Computed properties of RbLiH2Cl4 (I422)

RbLiH2Cl4 was built from KHBr2 (I4/mcm; itself a constructed crystal) by replacing Br by Cl, then replacing 50% of the K by Rb in an ordered pattern, then replacing K by Li.

Method
r2SCAN: meta-GGA DFT (our DFT code), gave the structure
HSE06: hybrid DFT (Quantum ESPRESSO), at the r2SCAN geometry
PBEsol: plane-wave DFT (our DFT code), relaxed for itself

Computing times, on virtual CPUs of a shared AMD EPYC server
Method | k-points | One run
r2SCAN (our DFT code) | 5×5×5 | 30 s on 1 CPU
PBEsol (our DFT code) | 5×5×5 | 19 s on 1 CPU
rSCAN (GPAW) | 5×5×5 | not given
mTASK (VASP) | 5×5×5 | not given
HSE06 (Quantum ESPRESSO) | 3×3×3 | not given
DD-RSH-CAM+SOC (our DFT code) | 3×3×3 | 3.1 min on 2 CPUs
HSE06+BSE (VASP) | 4×4×4 | not given
One run is the wall time to compute the 8-atom cell from scratch, at fixed geometry with those k-points, plus any analysis of its bands, orbitals and charges, which differs between methods. One run of DD-RSH-CAM+SOC (our DFT code) leaves out the run for its permittivity. The time of a method with +BSE in its name includes its semilocal bands and screening, but not the run whose gap it borrows.

A machine-learned potential finds that this structure, once disturbed, distorts and gains at least 98 meV per atom.

Structure
{"space_group": "I422 (No. 97)", "abc_angstrom": [6.864, 6.864, 7.673], "angles": [90, 90, 90], "sites": [["H", "4d", 0, 0.5, 0.25], ["Rb", "2b", 0, 0, 0.5], ["Li", "2a", 0, 0, 0], ["Cl", "8j", 0.3398, 0.1602, 0.25]]}

Properties
Property | Method and value
Band gap (eV) | r2SCAN gives 5.57, HSE06 gives 6.02, PBEsol gives 4.76
Formation energy (eV/atom) | r2SCAN gives −1.266, PBEsol gives −1.179
Volume per atom (Å³) | r2SCAN gives 22.59, PBEsol gives 21.91
Harmonic-mean electron mass (m_e) | r2SCAN gives 0.496, PBEsol gives 0.481

In r2SCAN the gap is nearly direct; the valence edge is mainly Cl p; the conduction edge is mainly Li s, Rb s and Cl s. mTASK in the program VASP disagrees on the harmonic-mean electron mass, giving 1.703 m_e. The hybrid DD-RSH-CAM+SOC in our DFT code disagrees on the band gap, giving 8.11 eV. Excitons were added by the Bethe-Salpeter equation (HSE06+BSE, in VASP), on PBEsol bands moved rigidly to the gap of HSE06. The equation's k-mesh and limited bands can put its refractive index 5% off, or 10% near the absorption edge. HSE06's gap is often 1 to 3 eV too narrow in a wide-gap crystal, and about 1 eV in a thin film, which puts the excitons too low by as much, and an index up to 15% too high. In HSE06+BSE, the mean refractive index at 589 nm is 1.84.

Stability
At 0 K, r2SCAN finds it unstable, with imaginary vibration at the zone centre (down to 186i cm⁻¹).